Relaxed structures from a DFT study of the reaction SiH2Cl2(g) → SiHCl2* + H* (dissociative adsorption; SiHCl2 goes to the C atom and H to the Si atom) at an atom of a step's edge and a top atom bonded to it (bare Si and bare C) on otherwise H-covered 4H-SiC(000-1) with bilayer steps

They can include metastable forms and reference structures, such as a clean host or a free molecule. Learned potentials proposed many of the starting structures, and made any amorphous part.

A slab (C80Cl2H72Si81), relaxed in r2SCAN+rVV10 with the first 96 atoms held:
235
Lattice="12.2996 0 0 0 21.3035 0 0 0 25" pbc="T T F"
H 0 0 6
H 3.075 0 6
H 6.15 0 6
H 9.225 0 6
H 1.537 2.663 6
H 4.612 2.663 6
H 7.687 2.663 6
H 10.762 2.663 6
H 0 5.326 6
H 3.075 5.326 6
H 6.15 5.326 6
H 9.225 5.326 6
H 1.537 7.989 6
H 4.612 7.989 6
H 7.687 7.989 6
H 10.762 7.989 6
H 0 10.652 6
H 3.075 10.652 6
H 6.15 10.652 6
H 9.225 10.652 6
H 1.537 13.315 6
H 4.612 13.315 6
H 7.687 13.315 6
H 10.762 13.315 6
H 0 15.978 6
H 3.075 15.978 6
H 6.15 15.978 6
H 9.225 15.978 6
H 1.537 18.641 6
H 4.612 18.641 6
H 7.687 18.641 6
H 10.762 18.641 6
Si 0 0 7.49
Si 3.075 0 7.49
Si 6.15 0 7.49
Si 9.225 0 7.49
Si 1.537 2.663 7.49
Si 4.612 2.663 7.49
Si 7.687 2.663 7.49
Si 10.762 2.663 7.49
Si 0 5.326 7.49
Si 3.075 5.326 7.49
Si 6.15 5.326 7.49
Si 9.225 5.326 7.49
Si 1.537 7.989 7.49
Si 4.612 7.989 7.49
Si 7.687 7.989 7.49
Si 10.762 7.989 7.49
Si 0 10.652 7.49
Si 3.075 10.652 7.49
Si 6.15 10.652 7.49
Si 9.225 10.652 7.49
Si 1.537 13.315 7.49
Si 4.612 13.315 7.49
Si 7.687 13.315 7.49
Si 10.762 13.315 7.49
Si 0 15.978 7.49
Si 3.075 15.978 7.49
Si 6.15 15.978 7.49
Si 9.225 15.978 7.49
Si 1.537 18.641 7.49
Si 4.612 18.641 7.49
Si 7.687 18.641 7.49
Si 10.762 18.641 7.49
C 0 1.775 8.117
C 3.075 1.775 8.117
C 6.15 1.775 8.117
C 9.225 1.775 8.117
C 1.537 4.438 8.117
C 4.612 4.438 8.117
C 7.687 4.438 8.117
C 10.762 4.438 8.117
C 0 7.101 8.117
C 3.075 7.101 8.117
C 6.15 7.101 8.117
C 9.225 7.101 8.117
C 1.537 9.764 8.117
C 4.612 9.764 8.117
C 7.687 9.764 8.117
C 10.762 9.764 8.117
C 0 12.427 8.117
C 3.075 12.427 8.117
C 6.15 12.427 8.117
C 9.225 12.427 8.117
C 1.537 15.09 8.117
C 4.612 15.09 8.117
C 7.687 15.09 8.117
C 10.762 15.09 8.117
C 0 17.753 8.117
C 3.075 17.753 8.117
C 6.15 17.753 8.117
C 9.225 17.753 8.117
C 1.537 20.416 8.117
C 4.612 20.416 8.117
C 7.687 20.416 8.117
C 10.762 20.416 8.117
Si 0 1.778 10.002
Si 3.075 1.779 10.003
Si 6.15 1.779 10.003
Si 9.225 1.778 10.002
Si 1.537 4.441 9.999
Si 4.611 4.44 9.999
Si 7.688 4.437 9.999
Si 10.763 4.439 9.999
Si 0.002 7.103 10.001
Si 3.069 7.111 9.998
Si 6.151 7.095 9.999
Si 9.229 7.101 9.996
Si 1.538 9.759 10
Si 4.586 9.771 10.004
Si 7.706 9.763 9.991
Si 10.769 9.761 9.999
Si 0.004 12.421 9.999
Si 3.078 12.422 10.003
Si 6.138 12.422 10.001
Si 9.229 12.424 9.997
Si 1.539 15.088 10.009
Si 4.612 15.088 10.009
Si 7.686 15.088 10.008
Si 10.764 15.088 10.008
Si 0.001 17.746 10.015
Si 3.075 17.746 10.015
Si 6.15 17.746 10.015
Si 9.225 17.746 10.014
Si 1.538 20.422 9.986
Si 4.613 20.422 9.986
Si 7.687 20.422 9.986
Si 10.762 20.422 9.986
C 1.538 0.889 10.591
C 4.612 0.889 10.591
C 7.687 0.889 10.591
C 10.762 0.889 10.591
C 0 3.554 10.591
C 3.075 3.555 10.592
C 6.149 3.556 10.593
C 9.225 3.554 10.592
C 1.538 6.214 10.583
C 4.611 6.22 10.58
C 7.69 6.216 10.581
C 10.762 6.214 10.583
C -0.001 8.872 10.632
C 3.064 8.871 10.625
C 6.159 8.87 10.625
C 9.229 8.872 10.63
C 1.538 11.532 10.63
C 4.609 11.542 10.644
C 7.688 11.533 10.629
C 10.763 11.532 10.629
C 0 14.193 10.628
C 3.075 14.195 10.63
C 6.151 14.195 10.629
C 9.225 14.194 10.629
C 0 19.537 10.568
C 3.075 19.536 10.568
C 6.15 19.536 10.568
C 9.225 19.537 10.568
C 1.537 16.866 10.664
C 4.613 16.866 10.664
C 7.688 16.865 10.664
C 10.763 16.866 10.664
H 1.538 0.883 11.692
H 4.613 0.884 11.693
H 7.687 0.885 11.692
H 10.762 0.883 11.692
H 0 3.558 11.693
H 3.076 3.558 11.693
H 6.15 3.553 11.694
H 9.223 3.557 11.693
H 1.542 6.203 11.683
H 4.585 6.204 11.679
H 7.713 6.197 11.68
H 10.762 6.198 11.683
H 0 19.583 11.662
H 3.076 19.583 11.661
H 6.15 19.583 11.662
H 9.225 19.583 11.662
Si 6.087 9.175 12.433
Si 0.011 8.864 12.514
Si 3.111 8.887 12.529
Si 9.232 8.864 12.505
Si 1.541 11.508 12.522
Si 7.694 11.543 12.513
Si 10.77 11.512 12.519
Si 0.003 14.169 12.517
Si 3.078 14.163 12.518
Si 6.148 14.169 12.517
Si 9.227 14.175 12.516
Si 4.608 11.477 12.576
Si 1.539 16.837 12.565
Si 4.613 16.838 12.565
Si 7.688 16.84 12.565
Si 10.764 16.841 12.565
H 3.077 7.469 13.011
H 9.216 7.466 13.037
H 12.295 7.46 13.034
C 1.542 9.731 13.118
C 7.688 9.726 13.122
C 10.762 9.73 13.12
C 0.002 12.393 13.116
C 3.071 12.392 13.126
C 6.155 12.396 13.122
C 9.234 12.395 13.119
C 1.54 15.044 13.115
C 4.613 15.046 13.116
C 7.688 15.046 13.114
C 10.765 15.047 13.115
H 6.161 6.986 13.218
C 4.604 9.723 13.158
C 0.002 17.596 13.314
C 3.076 17.596 13.314
C 6.15 17.596 13.314
C 9.226 17.597 13.314
H 0.004 18.686 13.302
H 3.075 18.686 13.301
H 6.15 18.687 13.302
H 9.226 18.688 13.302
H 1.556 9.738 14.217
H 10.764 9.733 14.219
H 7.632 9.762 14.216
H 0.003 12.4 14.217
H 3.058 12.393 14.226
H 6.171 12.403 14.222
H 9.228 12.403 14.219
H 1.539 15.032 14.216
H 4.613 15.033 14.217
H 7.688 15.035 14.215
H 10.764 15.036 14.216
Cl 4.458 4.936 14.306
Cl 7.784 4.885 14.307
Si 6.136 6.085 14.403
H 0.001 17.296 14.371
H 3.076 17.296 14.371
H 6.15 17.296 14.371
H 9.226 17.297 14.37
H 6.152 6.847 15.661

A slab (C80Cl2H72Si81), relaxed in r2SCAN+rVV10 with the first 96 atoms held:
235
Lattice="12.2996 0 0 0 21.3035 0 0 0 25" pbc="T T F"
H 0 0 6
H 3.075 0 6
H 6.15 0 6
H 9.225 0 6
H 1.537 2.663 6
H 4.612 2.663 6
H 7.687 2.663 6
H 10.762 2.663 6
H 0 5.326 6
H 3.075 5.326 6
H 6.15 5.326 6
H 9.225 5.326 6
H 1.537 7.989 6
H 4.612 7.989 6
H 7.687 7.989 6
H 10.762 7.989 6
H 0 10.652 6
H 3.075 10.652 6
H 6.15 10.652 6
H 9.225 10.652 6
H 1.537 13.315 6
H 4.612 13.315 6
H 7.687 13.315 6
H 10.762 13.315 6
H 0 15.978 6
H 3.075 15.978 6
H 6.15 15.978 6
H 9.225 15.978 6
H 1.537 18.641 6
H 4.612 18.641 6
H 7.687 18.641 6
H 10.762 18.641 6
Si 0 0 7.49
Si 3.075 0 7.49
Si 6.15 0 7.49
Si 9.225 0 7.49
Si 1.537 2.663 7.49
Si 4.612 2.663 7.49
Si 7.687 2.663 7.49
Si 10.762 2.663 7.49
Si 0 5.326 7.49
Si 3.075 5.326 7.49
Si 6.15 5.326 7.49
Si 9.225 5.326 7.49
Si 1.537 7.989 7.49
Si 4.612 7.989 7.49
Si 7.687 7.989 7.49
Si 10.762 7.989 7.49
Si 0 10.652 7.49
Si 3.075 10.652 7.49
Si 6.15 10.652 7.49
Si 9.225 10.652 7.49
Si 1.537 13.315 7.49
Si 4.612 13.315 7.49
Si 7.687 13.315 7.49
Si 10.762 13.315 7.49
Si 0 15.978 7.49
Si 3.075 15.978 7.49
Si 6.15 15.978 7.49
Si 9.225 15.978 7.49
Si 1.537 18.641 7.49
Si 4.612 18.641 7.49
Si 7.687 18.641 7.49
Si 10.762 18.641 7.49
C 0 1.775 8.117
C 3.075 1.775 8.117
C 6.15 1.775 8.117
C 9.225 1.775 8.117
C 1.537 4.438 8.117
C 4.612 4.438 8.117
C 7.687 4.438 8.117
C 10.762 4.438 8.117
C 0 7.101 8.117
C 3.075 7.101 8.117
C 6.15 7.101 8.117
C 9.225 7.101 8.117
C 1.537 9.764 8.117
C 4.612 9.764 8.117
C 7.687 9.764 8.117
C 10.762 9.764 8.117
C 0 12.427 8.117
C 3.075 12.427 8.117
C 6.15 12.427 8.117
C 9.225 12.427 8.117
C 1.537 15.09 8.117
C 4.612 15.09 8.117
C 7.687 15.09 8.117
C 10.762 15.09 8.117
C 0 17.753 8.117
C 3.075 17.753 8.117
C 6.15 17.753 8.117
C 9.225 17.753 8.117
C 1.537 20.416 8.117
C 4.612 20.416 8.117
C 7.687 20.416 8.117
C 10.762 20.416 8.117
Si 0 1.779 10.002
Si 3.075 1.779 10.003
Si 6.149 1.778 10.002
Si 9.225 1.778 10.002
Si 1.537 4.442 9.999
Si 4.611 4.441 9.999
Si 7.688 4.437 9.999
Si 10.763 4.44 9.998
Si 0.002 7.104 10
Si 3.07 7.111 10
Si 6.15 7.094 9.999
Si 9.228 7.101 9.998
Si 1.538 9.759 10
Si 4.587 9.771 10.004
Si 7.706 9.763 9.992
Si 10.77 9.761 9.999
Si 0.004 12.421 9.999
Si 3.078 12.422 10.003
Si 6.139 12.423 10
Si 9.228 12.424 9.997
Si 1.539 15.088 10.009
Si 4.612 15.088 10.009
Si 7.686 15.088 10.008
Si 10.764 15.088 10.008
Si 0.001 17.746 10.015
Si 3.075 17.745 10.015
Si 6.15 17.746 10.015
Si 9.225 17.746 10.014
Si 1.538 20.422 9.986
Si 4.612 20.422 9.986
Si 7.687 20.421 9.986
Si 10.762 20.422 9.986
C 1.538 0.889 10.591
C 4.612 0.889 10.591
C 7.687 0.889 10.591
C 10.762 0.889 10.591
C 0 3.554 10.591
C 3.075 3.555 10.592
C 6.149 3.555 10.592
C 9.225 3.554 10.591
C 1.537 6.215 10.583
C 4.611 6.219 10.583
C 7.688 6.215 10.585
C 10.763 6.215 10.583
C 0 8.872 10.632
C 3.064 8.873 10.622
C 6.159 8.868 10.629
C 9.229 8.872 10.63
C 1.538 11.532 10.63
C 4.61 11.542 10.642
C 7.688 11.533 10.627
C 10.763 11.532 10.629
C 0 14.194 10.629
C 3.075 14.195 10.63
C 6.151 14.195 10.629
C 9.225 14.194 10.629
C 0 19.537 10.568
C 3.075 19.536 10.567
C 6.15 19.536 10.568
C 9.225 19.537 10.567
C 1.537 16.866 10.664
C 4.613 16.866 10.664
C 7.688 16.865 10.664
C 10.762 16.866 10.664
H 1.538 0.883 11.692
H 4.612 0.883 11.692
H 7.687 0.883 11.692
H 10.763 0.883 11.692
H 0.001 3.558 11.692
H 3.075 3.559 11.693
H 6.149 3.557 11.693
H 9.226 3.556 11.693
H 1.54 6.204 11.682
H 4.597 6.206 11.682
H 7.699 6.2 11.685
H 10.764 6.199 11.682
H 0 19.583 11.662
H 3.075 19.583 11.661
H 6.15 19.583 11.662
H 9.225 19.583 11.661
Si 6.088 9.167 12.438
Si 0.011 8.865 12.515
Si 3.111 8.886 12.525
Si 9.232 8.862 12.505
Si 1.541 11.508 12.522
Si 7.694 11.544 12.511
Si 10.77 11.512 12.519
Si 0.003 14.169 12.517
Si 3.078 14.164 12.519
Si 6.147 14.169 12.517
Si 9.227 14.176 12.516
Si 4.606 11.477 12.573
Si 1.539 16.838 12.565
Si 4.613 16.838 12.565
Si 7.687 16.84 12.565
Si 10.763 16.841 12.565
H 3.074 7.463 12.987
H 9.22 7.464 13.038
H 12.296 7.461 13.036
C 1.544 9.731 13.118
C 7.689 9.729 13.117
C 10.762 9.731 13.12
C 0.002 12.394 13.116
C 3.071 12.393 13.126
C 6.154 12.395 13.121
C 9.233 12.396 13.119
C 1.54 15.045 13.115
C 4.613 15.046 13.116
C 7.688 15.046 13.115
C 10.765 15.047 13.115
C 4.603 9.724 13.16
C 0.002 17.597 13.314
C 3.076 17.596 13.314
C 6.15 17.597 13.314
C 9.225 17.598 13.313
H 0.003 18.688 13.299
H 3.076 18.687 13.299
H 6.149 18.688 13.299
H 9.225 18.688 13.299
Cl 6.064 6.678 14.055
H 1.56 9.737 14.217
H 10.764 9.734 14.219
H 7.647 9.769 14.212
H 0.003 12.4 14.217
H 3.058 12.394 14.226
H 6.171 12.403 14.221
H 9.227 12.403 14.219
H 1.538 15.033 14.216
H 4.613 15.033 14.217
H 7.688 15.035 14.216
H 10.764 15.036 14.216
H 0.001 17.299 14.371
H 3.075 17.298 14.371
H 6.15 17.299 14.371
H 9.226 17.299 14.37
H 6.013 9.05 15.74
Si 5.49 7.681 15.779
Cl 3.475 7.654 16.035
H 6.075 6.872 16.865

A slab (C80Cl2H72Si81), relaxed in r2SCAN+rVV10 with the first 96 atoms held:
235
Lattice="12.2996 0 0 0 21.3035 0 0 0 25" pbc="T T F"
H 0 0 6
H 3.075 0 6
H 6.15 0 6
H 9.225 0 6
H 1.537 2.663 6
H 4.612 2.663 6
H 7.687 2.663 6
H 10.762 2.663 6
H 0 5.326 6
H 3.075 5.326 6
H 6.15 5.326 6
H 9.225 5.326 6
H 1.537 7.989 6
H 4.612 7.989 6
H 7.687 7.989 6
H 10.762 7.989 6
H 0 10.652 6
H 3.075 10.652 6
H 6.15 10.652 6
H 9.225 10.652 6
H 1.537 13.315 6
H 4.612 13.315 6
H 7.687 13.315 6
H 10.762 13.315 6
H 0 15.978 6
H 3.075 15.978 6
H 6.15 15.978 6
H 9.225 15.978 6
H 1.537 18.641 6
H 4.612 18.641 6
H 7.687 18.641 6
H 10.762 18.641 6
Si 0 0 7.49
Si 3.075 0 7.49
Si 6.15 0 7.49
Si 9.225 0 7.49
Si 1.537 2.663 7.49
Si 4.612 2.663 7.49
Si 7.687 2.663 7.49
Si 10.762 2.663 7.49
Si 0 5.326 7.49
Si 3.075 5.326 7.49
Si 6.15 5.326 7.49
Si 9.225 5.326 7.49
Si 1.537 7.989 7.49
Si 4.612 7.989 7.49
Si 7.687 7.989 7.49
Si 10.762 7.989 7.49
Si 0 10.652 7.49
Si 3.075 10.652 7.49
Si 6.15 10.652 7.49
Si 9.225 10.652 7.49
Si 1.537 13.315 7.49
Si 4.612 13.315 7.49
Si 7.687 13.315 7.49
Si 10.762 13.315 7.49
Si 0 15.978 7.49
Si 3.075 15.978 7.49
Si 6.15 15.978 7.49
Si 9.225 15.978 7.49
Si 1.537 18.641 7.49
Si 4.612 18.641 7.49
Si 7.687 18.641 7.49
Si 10.762 18.641 7.49
C 0 1.775 8.117
C 3.075 1.775 8.117
C 6.15 1.775 8.117
C 9.225 1.775 8.117
C 1.537 4.438 8.117
C 4.612 4.438 8.117
C 7.687 4.438 8.117
C 10.762 4.438 8.117
C 0 7.101 8.117
C 3.075 7.101 8.117
C 6.15 7.101 8.117
C 9.225 7.101 8.117
C 1.537 9.764 8.117
C 4.612 9.764 8.117
C 7.687 9.764 8.117
C 10.762 9.764 8.117
C 0 12.427 8.117
C 3.075 12.427 8.117
C 6.15 12.427 8.117
C 9.225 12.427 8.117
C 1.537 15.09 8.117
C 4.612 15.09 8.117
C 7.687 15.09 8.117
C 10.762 15.09 8.117
C 0 17.753 8.117
C 3.075 17.753 8.117
C 6.15 17.753 8.117
C 9.225 17.753 8.117
C 1.537 20.416 8.117
C 4.612 20.416 8.117
C 7.687 20.416 8.117
C 10.762 20.416 8.117
Si 0 1.778 10.002
Si 3.075 1.779 10.003
Si 6.15 1.778 10.003
Si 9.225 1.778 10.002
Si 1.537 4.442 9.999
Si 4.611 4.441 9.999
Si 7.689 4.438 9.998
Si 10.763 4.44 9.998
Si 0.002 7.103 10
Si 3.07 7.11 9.999
Si 6.151 7.094 10
Si 9.228 7.1 9.997
Si 1.538 9.759 10.001
Si 4.586 9.771 10.005
Si 7.706 9.762 9.991
Si 10.769 9.761 9.999
Si 0.004 12.421 9.999
Si 3.078 12.422 10.003
Si 6.138 12.423 10
Si 9.228 12.424 9.997
Si 1.539 15.088 10.009
Si 4.611 15.088 10.009
Si 7.686 15.088 10.008
Si 10.764 15.089 10.008
Si 0.001 17.746 10.015
Si 3.075 17.746 10.015
Si 6.15 17.746 10.015
Si 9.225 17.746 10.014
Si 1.538 20.422 9.986
Si 4.613 20.422 9.986
Si 7.687 20.422 9.986
Si 10.762 20.422 9.986
C 1.538 0.889 10.591
C 4.612 0.889 10.591
C 7.687 0.889 10.591
C 10.763 0.888 10.591
C 0 3.554 10.591
C 3.075 3.555 10.592
C 6.15 3.556 10.592
C 9.225 3.554 10.591
C 1.537 6.214 10.583
C 4.611 6.219 10.582
C 7.69 6.215 10.581
C 10.763 6.215 10.582
C -0.001 8.872 10.632
C 3.064 8.87 10.627
C 6.159 8.868 10.629
C 9.229 8.871 10.631
C 1.538 11.532 10.63
C 4.609 11.543 10.641
C 7.688 11.533 10.627
C 10.763 11.532 10.629
C 0 14.194 10.628
C 3.075 14.196 10.63
C 6.151 14.195 10.628
C 9.225 14.194 10.629
C 0 19.537 10.568
C 3.075 19.536 10.567
C 6.15 19.536 10.568
C 9.225 19.537 10.567
C 1.537 16.866 10.664
C 4.613 16.866 10.664
C 7.688 16.866 10.664
C 10.762 16.866 10.664
H 1.538 0.883 11.692
H 4.612 0.883 11.692
H 7.687 0.883 11.692
H 10.763 0.883 11.692
H 0 3.558 11.693
H 3.075 3.559 11.693
H 6.15 3.557 11.693
H 9.225 3.557 11.693
H 1.54 6.204 11.682
H 4.59 6.207 11.681
H 7.705 6.2 11.68
H 10.764 6.199 11.682
H 0 19.584 11.662
H 3.075 19.583 11.661
H 6.15 19.583 11.662
H 9.225 19.584 11.661
Si 6.084 9.173 12.437
Si 0.011 8.865 12.514
Si 3.111 8.886 12.533
Si 9.233 8.862 12.507
Si 1.541 11.509 12.522
Si 7.694 11.545 12.51
Si 10.77 11.513 12.519
Si 0.003 14.169 12.517
Si 3.078 14.164 12.518
Si 6.147 14.17 12.516
Si 9.227 14.176 12.516
Si 4.607 11.478 12.572
Si 1.539 16.838 12.565
Si 4.613 16.838 12.565
Si 7.687 16.841 12.565
Si 10.763 16.841 12.565
H 3.073 7.468 13.018
H 9.221 7.464 13.041
H 12.295 7.462 13.035
C 1.542 9.733 13.119
C 7.688 9.727 13.122
C 10.762 9.732 13.121
C 0.002 12.394 13.116
C 3.071 12.393 13.125
C 6.155 12.396 13.12
C 9.233 12.395 13.119
C 1.54 15.045 13.115
C 4.613 15.046 13.116
C 7.688 15.047 13.114
C 10.764 15.047 13.115
C 4.602 9.727 13.159
C 0.002 17.597 13.314
C 3.076 17.597 13.314
C 6.15 17.597 13.314
C 9.225 17.598 13.313
H 0.003 18.688 13.3
H 3.076 18.687 13.3
H 6.149 18.688 13.299
H 9.225 18.689 13.3
Cl 6.165 6.442 13.932
H 1.554 9.74 14.218
H 10.766 9.735 14.22
H 7.645 9.788 14.216
H 0.003 12.401 14.217
H 3.059 12.394 14.225
H 6.17 12.403 14.22
H 9.227 12.404 14.219
H 1.539 15.033 14.216
H 4.613 15.033 14.217
H 7.688 15.035 14.215
H 10.764 15.036 14.216
H 0.001 17.298 14.371
H 3.075 17.298 14.371
H 6.15 17.299 14.371
H 9.226 17.3 14.37
Si 6.563 7.367 15.731
H 8.021 7.566 15.809
H 5.78 8.61 15.789
Cl 5.997 6.114 17.238
